Relaxed structures: amorphous Sb26Ge18Se56

A learned potential made each cell by melting and quenching, and DFT then relaxed it at 0 K.

A cell of the glass, with its volume free (18 Ge, 26 Sb and 56 Se atoms), relaxed in r2SCAN+rVV10:
100
Lattice="14.4545 0 0 0 14.4545 0 0 0 14.4545" pbc="T T T"
Sb 10.084 9.374 0.277
Ge 8.102 13.164 0.441
Ge 13.38 2.822 0.606
Se 14.144 5.265 0.574
Se 12.387 8.279 0.773
Sb 4.473 1.935 0.995
Ge 9.517 5.721 1.323
Se 10.238 13.672 1.404
Se 7.539 4.345 1.476
Se 2.148 3.039 1.709
Sb 8.805 2.087 1.899
Se 6.472 12.263 1.887
Se 8.744 7.863 2.013
Se 3.572 14.133 2.066
Se 14.191 14.24 2.061
Sb 0.87 8.339 2.229
Se 1.899 10.826 2.186
Se 12.584 11.016 2.439
Ge 1.714 0.958 2.725
Se 12.318 2.853 3.038
Ge 0.136 12.112 3.111
Ge 10.996 4.892 3.214
Se 2.841 6.962 3.271
Ge 10.834 12.372 3.35
Se 6.616 1.477 3.455
Se 6.194 6.513 3.941
Se 9.112 10.857 4.005
Se 12.665 6.348 4.133
Sb 7.134 13.483 4.136
Sb 14.116 4.117 4.581
Sb 10.632 8.802 4.563
Sb 9.058 3.801 4.746
Sb 5.169 8.617 5.029
Se 11.372 13.891 5.033
Se 1.438 1.371 5.08
Se 4.834 12.61 5.112
Se 0.333 12.385 5.421
Sb 4.027 1.462 5.553
Ge 7.574 5.79 5.729
Sb 1.921 6.476 5.681
Se 0.258 8.458 5.886
Sb 1.922 10.447 6.04
Se 3.925 4.019 6.158
Se 12.039 10.143 6.319
Ge 8.82 7.837 6.4
Ge 11.226 5.511 6.631
Se 7.012 9.378 6.731
Se 12.877 3.651 6.801
Sb 10.518 12.114 6.973
Se 3.946 7.459 7.064
Sb 9.688 2.319 7.185
Se 6.991 2.313 7.389
Ge 5.039 13.019 7.482
Sb 5.909 4.81 7.664
Se 3.686 0.488 7.949
Se 7.257 13.305 8.156
Se 12.136 7.294 8.342
Sb 1.579 12.002 8.526
Se 9.884 4.388 8.715
Se 12.398 12.817 8.656
Se 4.122 11.312 8.837
Sb 9.597 7.786 9.023
Se 0.765 5.694 9.092
Se 9.615 10.353 9.4
Se 12.43 1.802 9.551
Sb 1.311 3.208 9.604
Sb 6.652 0.993 9.759
Sb 12.28 10.439 9.76
Se 3.794 3.829 10.024
Ge 13.011 5.746 10.09
Se 0.917 10.156 10.231
Se 9.09 0.624 10.433
Ge 11.391 3.736 10.691
Se 1.105 14.328 10.743
Se 6.552 9.417 10.782
Se 3.308 7.599 11.105
Se 6.939 3.558 11.235
Ge 13.746 1.243 11.415
Sb 6.075 11.799 11.676
Se 13.447 7.435 11.774
Se 0.314 3.32 12.034
Ge 4.723 3.465 12.206
Se 12.083 11.329 12.194
Ge 8.949 2.301 12.273
Ge 4.983 8.607 12.388
Se 9.43 8.064 12.662
Sb 0.117 10.792 12.692
Se 3.95 1.318 12.929
Sb 1.933 6.236 12.857
Se 8.396 11.793 13.025
Sb 10.119 5.533 13.201
Se 12.961 0.093 13.3
Sb 0.958 13.616 13.291
Se 4.425 10.735 13.385
Ge 12.537 6.448 13.751
Se 6.029 7.015 13.843
Se 7.482 0.97 14.248
Sb 4.274 5.195 14.239
Se 11.055 2.927 14.282
Se 2.088 8.361 14.379

A cell of the glass, with its volume free (18 Ge, 26 Sb and 56 Se atoms), relaxed in r2SCAN+rVV10:
100
Lattice="14.4134 0 0 0 14.4134 0 0 0 14.4134" pbc="T T T"
Sb 1.061 1.821 0.091
Ge 11.509 6.002 0.176
Se 4.959 14.242 0.329
Se 8.197 2.292 0.44
Ge 2.189 4.209 0.658
Se 13.283 13.474 0.703
Se 6.133 7.359 0.95
Sb 8.961 13.043 1.128
Se 7.568 10.831 1.303
Sb 1.124 12.713 1.741
Ge 8.281 6.841 1.823
Se 3.995 10.031 1.965
Se 12.03 7.071 2.222
Sb 10.001 8.879 2.167
Se 1.895 0.758 2.287
Se 11.283 1.178 2.455
Se 5.535 2.621 2.799
Se 2.9 4.979 2.8
Se 0.608 9.256 2.757
Ge 5.647 11.623 2.797
Ge 5.116 14.255 2.829
Ge 8.069 2.2 2.931
Sb 11.468 3.656 3.218
Se 7.666 14.062 3.179
Se 11.156 12.072 3.281
Se 14.033 3.326 3.465
Se 7.672 5.268 3.496
Ge 2.61 9.89 3.869
Sb 0.659 5.644 3.988
Ge 0.219 12.295 4.282
Ge 11.678 14.165 4.285
Sb 13.223 9.996 4.563
Se 9.617 8.981 4.688
Sb 5.826 8.296 4.784
Ge 5.141 2.776 5.124
Se 6.112 10.849 5.076
Ge 9.471 11.482 5.133
Se 2.41 11.894 5.2
Se 3.252 8.168 5.354
Se 13.763 14.223 5.417
Se 3.223 1.398 5.601
Sb 9.072 5.844 5.591
Se 10.048 0.312 5.933
Se 4.995 4.975 5.927
Se 12.491 5.642 6.023
Sb 10.808 3.512 6.068
Se 1.756 4.913 6.317
Se 6.837 1.643 6.367
Se 0.07 8.717 6.52
Sb 5.03 14.191 6.593
Se 11.318 11.178 6.875
Ge 14.178 4.776 7.532
Sb 7.083 5.049 7.529
Sb 12.4 7.815 7.721
Sb 6.206 7.856 7.671
Se 8.495 9.11 7.723
Sb 11.156 13.479 7.979
Se 13.78 2.567 8.227
Sb 1.988 2.035 8.534
Sb 4.57 10.632 8.634
Se 1.152 13.969 8.608
Se 8.672 13.121 8.925
Se 3.12 6.711 9.001
Se 9.82 6.045 9.121
Se 4.732 0.303 9.159
Se 9.525 2.27 9.335
Se 13.841 6.329 9.312
Ge 3.17 12.912 9.445
Se 0.856 9.965 9.589
Ge 2.993 8.888 9.925
Sb 9.066 8.404 10.132
Se 5.45 3.733 10.246
Se 11.204 9.978 10.28
Ge 8.874 0.376 10.614
Se 6.243 10.9 10.553
Sb 9.929 4.249 11.042
Se 1.877 3.171 11.101
Sb 3.711 5.383 11.303
Se 13.47 12.706 11.331
Se 6.393 6.802 11.453
Ge 0.961 11.306 11.526
Se 6.84 0.688 11.801
Sb 9.668 11.457 11.813
Se 2.886 12.702 11.843
Se 10.531 13.919 12.089
Sb 7.133 4.357 12.159
Se 3.289 8.705 12.292
Sb 13.765 5.004 12.411
Se 12.222 7.116 12.627
Sb 3.507 1.727 12.846
Sb 5.077 10.479 12.892
Sb 7.206 8.514 13.322
Ge 13.108 11.769 13.499
Se 0.478 10.195 13.557
Se 10.987 10.765 13.942
Se 4.376 3.903 14.042
Se 1.11 6.085 14.046
Ge 7.266 0.224 14.15
Se 12.398 3.814 14.333
Se 9.188 5.601 14.399

A cell of the glass, with its volume free (18 Ge, 26 Sb and 56 Se atoms), relaxed in r2SCAN+rVV10:
100
Lattice="14.316 0 0 0 14.316 0 0 0 14.316" pbc="T T T"
Ge 6.209 13.493 0.1
Se 0.769 0.986 0.193
Se 5.252 8.137 0.168
Se 7.404 11.492 0.426
Se 7.286 4.831 0.729
Ge 1.218 8.211 0.685
Sb 4.647 5.744 0.827
Se 13.159 8.383 0.941
Se 7.409 0.934 1.125
Se 1.613 5.912 1.13
Se 4.091 13.028 1.186
Sb 10.888 0.687 1.455
Se 10.033 7.627 1.608
Sb 13.39 2.101 1.841
Se 11.146 11.752 1.925
Se 2.321 9.864 2.013
Sb 2.389 0.606 2.184
Ge 13.422 10.895 2.316
Ge 4.805 9.168 2.409
Sb 10.317 4.743 2.577
Ge 0.662 13.012 3.046
Se 12.878 5.135 3.065
Sb 8.274 8.738 3.154
Se 7.83 12.842 3.322
Se 4.427 6.76 3.436
Se 10.308 2.172 3.504
Ge 2.125 5.973 3.515
Se 5.95 2.438 3.81
Se 14.125 0.825 4.003
Sb 9.682 11.205 3.988
Se 1.92 3.903 4.397
Sb 4.62 0.331 4.563
Se 0.966 7.754 4.582
Se 7.157 5.694 4.831
Ge 13.109 6.768 4.766
Se 11.95 8.814 4.909
Se 1.969 12.265 5.033
Ge 9.774 7.795 5.156
Sb 9.655 5.123 5.416
Sb 8.65 0.208 5.559
Se 5.833 9.412 5.882
Sb 13.275 3.268 6.045
Sb 5.52 3.8 5.978
Se 12.446 12.599 6.029
Se 6.253 13.228 6.158
Sb 3.286 9.268 6.511
Se 3.585 1.423 6.693
Ge 0.311 12.11 6.707
Se 12.642 5.686 6.853
Se 11.095 2.064 6.972
Sb 6.875 7.4 7.222
Se 9.073 8.815 7.184
Sb 7.543 2.335 7.384
Se 9.167 12.939 7.642
Se 0.298 9.926 7.764
Se 3.76 7.143 7.958
Sb 5.534 0.452 8.217
Sb 1.766 5.27 8.272
Se 0.209 2.732 8.371
Sb 11.604 13.527 8.363
Ge 9.027 5.316 8.577
Se 3.895 10.91 8.577
Se 0.93 13.473 8.584
Ge 10.498 3.21 9.059
Sb 1.469 11.246 9.712
Se 7.029 4.472 9.784
Se 0.31 6.742 9.82
Se 11.925 11.215 9.776
Ge 12.806 3.123 10.034
Se 6.634 8.418 9.959
Se 9.979 6.991 10.121
Se 4.063 2.303 10.168
Se 9.395 1.404 10.268
Sb 4.088 8.82 10.393
Ge 2.992 4.423 10.628
Se 8.124 11.66 10.601
Ge 13.85 4.995 11.254
Ge 6.761 6.278 11.338
Se 13.133 1.216 11.436
Ge 10.317 11.544 11.453
Se 4.329 6.043 11.898
Se 4.769 11.042 11.899
Sb 10.206 5.237 12.004
Se 2.239 13.691 11.968
Ge 10.86 1.09 12.101
Se 6.139 14.231 12.096
Ge 3.948 0.95 12.155
Se 1.396 3.955 12.327
Sb 7.142 10.139 12.499
Se 1.73 8.715 12.778
Se 12.53 5.998 12.948
Sb 13.103 9.623 12.952
Se 10.431 9.794 13.07
Se 10.525 13.299 13.095
Sb 6.869 2.516 13.416
Sb 8.453 6.861 13.744
Sb 2.429 11.366 13.789
Se 10.433 2.603 13.91
Se 4.235 2.506 13.956
Se 13.944 11.859 14.235

A cell of the glass, with its volume free (18 Ge, 26 Sb and 56 Se atoms), relaxed in r2SCAN+rVV10:
100
Lattice="14.4283 0 0 0 14.4283 0 0 0 14.4283" pbc="T T T"
Se 14.288 10.558 0.003
Se 7.945 1.814 0.105
Sb 5.262 3.936 0.386
Se 14.286 2.92 0.576
Ge 1.431 12.188 0.792
Se 3.672 1.922 0.902
Se 9.355 9.863 0.948
Se 11.431 1.223 0.992
Sb 9.954 5.144 0.999
Se 11.822 7.021 1.059
Ge 2.022 3.593 1.28
Ge 9.245 1.009 1.882
Se 0.906 7.254 2.064
Ge 0.544 9.527 2.078
Se 9.209 13.07 2.071
Se 0.345 13.81 2.089
Se 2.674 10.733 2.201
Sb 12.567 12.36 2.319
Sb 3.948 7.53 2.433
Se 6.137 9.31 2.856
Ge 10.351 8.69 3.011
Sb 5.598 11.926 3.013
Se 5.148 5.251 3.259
Sb 8.499 6.634 3.492
Se 1.43 3.723 3.629
Se 12.082 4.529 3.627
Se 5.524 0.677 3.743
Se 13.476 10.3 3.733
Se 9.103 2.385 3.809
Ge 8.053 12.265 4.02
Se 11.853 13.558 4.502
Sb 13.902 5.968 4.847
Se 9.413 10.468 4.786
Ge 7.471 1.173 5.015
Ge 10.431 5.694 4.955
Sb 3.454 4.583 5.108
Sb 2.724 7.442 5.071
Se 2.587 10.585 5.331
Sb 7.365 8.68 5.401
Ge 4.559 11.922 5.438
Sb 3.876 0.062 5.776
Se 8.376 13.633 5.947
Se 11.848 7.417 6.003
Sb 13.968 13.105 5.973
Se 4.926 7.455 6.503
Se 9.962 4.248 6.788
Sb 13.093 1.253 6.919
Se 6.903 2.4 6.916
Se 14.062 4.625 7.11
Se 6.064 11.035 7.103
Se 8.796 8.03 7.689
Ge 2.638 10.265 7.704
Se 12.428 11.818 7.67
Sb 5.885 0.2 7.922
Se 0.572 8.97 7.905
Se 2.15 12.635 7.969
Sb 11.778 5.537 8.09
Ge 4.873 9.216 8.313
Sb 10.837 0.607 8.616
Se 6.151 4.817 8.802
Se 2.727 6.34 8.809
Se 0.443 1.376 8.87
Se 9.374 11.816 9.089
Ge 13.68 10.514 9.197
Se 4.183 1.46 9.506
Sb 7.077 7.121 9.623
Se 11.331 2.958 9.724
Sb 0.361 6.563 9.785
Ge 9.631 9.443 9.753
Se 12.105 9.056 10.179
Ge 13.48 2.311 10.544
Sb 4.175 4.701 10.486
Sb 2.148 13.28 10.484
Se 7.845 0.705 10.6
Ge 11.953 13.317 10.636
Se 4.535 12.029 10.681
Se 9.157 5.946 10.755
Sb 3.267 8.526 11.148
Se 0.54 11.289 11.078
Sb 8.094 12.553 11.244
Se 0.428 4.105 11.373
Sb 5.537 0.999 11.748
Se 4.969 6.722 11.994
Se 7.809 9.375 11.976
Se 1.005 7.627 12.064
Se 13.092 0.674 12.202
Se 6.135 3.471 12.264
Ge 9.115 7.446 12.568
Se 10.267 13.08 12.656
Se 11.273 4.367 13.026
Ge 4.409 11.66 13.031
Sb 10.325 1.429 13.052
Se 3.664 9.498 13.571
Sb 13.707 5.059 13.661
Sb 11.124 8.809 13.722
Se 2.784 13.34 13.67
Se 6.45 12.052 14.137
Se 7.924 6.346 14.323
Se 3.014 5.299 14.362
Ge 6.826 9.49 14.412

A cell of the glass, with its volume free (18 Ge, 26 Sb and 56 Se atoms), relaxed in r2SCAN+rVV10:
100
Lattice="14.4151 0 0 0 14.4151 0 0 0 14.4151" pbc="T T T"
Se 6.374 4.027 0.118
Ge 10.38 9.44 0.133
Sb 4.37 1.043 0.168
Sb 4.934 6.146 0.313
Ge 0.213 3.83 0.554
Se 9.081 2.135 1.18
Sb 14.079 7.982 1.197
Se 8.462 10.307 1.204
Ge 10.581 5.568 1.331
Se 3.306 9.605 1.497
Se 2.158 1.126 1.693
Se 11.488 7.968 1.77
Sb 0.654 12.456 1.759
Sb 3.481 12.147 2.201
Se 5.798 0.886 2.38
Ge 6.972 3.227 2.411
Se 12.062 0.344 2.58
Se 6.244 7.094 2.585
Ge 14.105 2.19 3.005
Ge 9.807 0.891 3.087
Se 3.709 4.262 3.095
Sb 12.758 4.626 3.151
Sb 0.109 10.056 3.227
Ge 4.683 8.794 3.26
Sb 8.219 8.895 3.42
Se 8.741 13.225 3.414
Se 9.195 5.542 3.455
Se 12.057 10.975 3.541
Sb 3.583 1.754 3.792
Se 0.462 5.939 3.855
Se 6.169 10.508 3.976
Ge 12.635 13.127 4.332
Se 0.568 13.351 4.305
Se 3.325 7.816 4.947
Se 9.444 2.047 5.099
Se 11.521 7.849 5.077
Se 0.775 2.196 5.263
Sb 4.835 5.206 5.251
Sb 11.003 5.325 5.356
Sb 7.822 0.013 5.568
Se 9.512 10.649 5.666
Se 5.909 2.734 5.83
Sb 0.546 4.625 6.116
Se 7.07 7.682 6.24
Se 4.609 13.644 6.452
Se 11.951 13.688 6.527
Ge 4.393 9.414 6.725
Se 2.2 10.565 6.805
Se 2.96 4.983 7.056
Sb 3.985 1.708 7.228
Ge 8.184 9.485 7.238
Sb 9.606 12.782 7.278
Sb 11.959 8.851 7.392
Ge 8.688 6.074 7.472
Se 0.875 13.716 7.753
Se 13.237 6.797 8.285
Sb 3.107 12.48 8.256
Se 6.827 11.004 8.457
Se 9.69 8.218 8.696
Se 10.7 3.996 9.049
Se 4.234 8.05 9.138
Se 7.089 5.718 9.279
Se 5.436 1.853 9.408
Se 1.53 2.738 9.502
Ge 0.731 0.544 9.745
Se 8.71 0.094 9.781
Sb 13.389 11.191 10.042
Se 12.832 0.546 10.259
Sb 11.694 6.094 10.348
Se 10.807 11.212 10.338
Sb 8.438 3.789 10.404
Sb 6.316 9.173 10.392
Se 3.893 5.052 10.655
Sb 2.568 9.445 10.768
Sb 6.471 13.755 10.976
Sb 3.546 2.544 11.156
Se 13.521 8.868 11.239
Ge 13.83 4.778 11.438
Ge 9.727 13.016 11.41
Se 1.942 13.824 11.434
Se 4.669 10.637 11.754
Ge 1.864 5.534 11.863
Sb 12.444 2.508 12.073
Se 7.847 11.862 12.304
Sb 14.057 12.935 12.35
Se 9.657 4.751 12.48
Se 9.883 8.301 12.598
Se 2.378 7.716 12.742
Se 6.876 1.173 12.782
Se 6.416 7.2 12.931
Se 10.596 14.306 13.156
Se 1.221 11.02 13.385
Ge 13.712 9.603 13.524
Se 13.167 5.388 13.689
Se 2.382 4.187 13.771
Se 14.029 1.662 13.891
Ge 8.631 6.549 13.861
Se 11.976 11.153 14.132
Se 4.367 12.866 14.287
Ge 8.327 14.236 14.378

A cell of the glass, with its volume free (18 Ge, 26 Sb and 56 Se atoms), relaxed in r2SCAN+rVV10:
100
Lattice="14.4448 0 0 0 14.4448 0 0 0 14.4448" pbc="T T T"
Se 9.233 10.98 0.001
Sb 3.575 0.043 0.727
Se 11.477 7.242 0.687
Sb 1.916 10.046 0.67
Se 4.841 6.536 1.074
Se 5.98 0.397 1.723
Sb 11.596 9.659 1.654
Se 10.218 0.77 1.779
Sb 7.809 12.167 2.215
Se 1.747 5.082 2.333
Se 10.247 4.545 2.384
Se 5.906 10.409 2.435
Se 1.551 12.008 2.375
Se 14.018 8.9 2.534
Sb 14.335 0.074 2.555
Se 13.498 2.682 2.93
Sb 12.311 6.167 2.895
Se 7.776 7.081 2.895
Ge 3.52 6.471 3.02
Ge 11.12 2.484 3.146
Sb 12.124 12.633 3.134
Se 3.132 8.729 3.665
Ge 14.239 10.965 3.708
Se 7.305 3.43 3.838
Ge 7.294 9.131 3.933
Se 9.216 10.592 3.956
Se 3.532 14.296 4.256
Sb 4.716 3.032 4.434
Se 7.09 13.547 4.655
Sb 8.712 5.506 4.787
Se 11.155 7.62 4.839
Se 4.628 5.643 5.024
Se 10.908 1.892 5.38
Se 0.715 6.329 5.511
Sb 4.889 12.47 5.52
Se 14.225 0.087 5.581
Ge 13.514 2.521 5.567
Se 1.988 2.959 5.607
Ge 1.788 8.469 5.618
Ge 2.065 0.639 5.931
Se 0.668 10.523 5.909
Sb 11.328 13.217 5.936
Se 6.413 9.032 6.11
Sb 7.824 1.871 6.349
Sb 8.689 12.098 6.306
Se 11.553 10.68 6.592
Ge 7.607 7.039 6.815
Se 5.323 2.408 6.955
Sb 2.665 5.581 7.125
Sb 11.561 6.432 7.172
Se 3.005 8.154 7.616
Se 8.984 3.8 7.783
Se 2.343 13.776 7.902
Se 9.546 7.693 8.173
Sb 5.376 13.943 8.194
Se 8.037 14.206 8.176
Se 13.217 8.146 8.373
Se 6.013 6.353 8.495
Se 5.335 11.301 8.755
Sb 0.551 0.942 8.991
Se 0.283 4.812 8.956
Sb 11.909 10.976 9.175
Se 11.805 13.604 9.211
Ge 7.426 4.674 9.382
Se 0.078 11.278 9.422
Se 2.785 2.152 9.766
Se 12.104 2.429 10.146
Ge 14.146 6.836 10.165
Se 6.31 2.942 10.525
Sb 3.041 10.041 10.472
Se 8.569 10.227 10.479
Ge 1.775 4.055 10.671
Sb 9.75 1.398 10.752
Ge 6.401 11.048 10.887
Sb 13.97 13.365 10.889
Se 3.329 5.83 10.978
Ge 4.7 14.244 11.119
Se 8.747 5.52 11.171
Ge 1.762 7.678 11.51
Se 12.347 6.104 11.584
Sb 2.606 12.61 11.839
Ge 12.789 3.816 11.935
Se 5.081 9.294 11.925
Ge 8.26 3.338 12.043
Se 6.729 13.087 12.042
Se 11.592 9.165 12.211
Se 0.576 3.275 12.582
Se 10.326 14.257 12.709
Sb 9.04 9.021 12.754
Se 4.324 1.427 13.044
Se 0.31 10.48 13.099
Sb 12.288 11.183 13.732
Se 1.158 7.107 13.782
Ge 6.803 1.028 13.869
Se 11.45 3.499 13.864
Sb 4.083 11.835 14.132
Ge 11.528 1.14 14.232
Se 7.505 3.378 14.27
Se 13.719 0.273 14.405
Sb 2.855 5.214 14.373
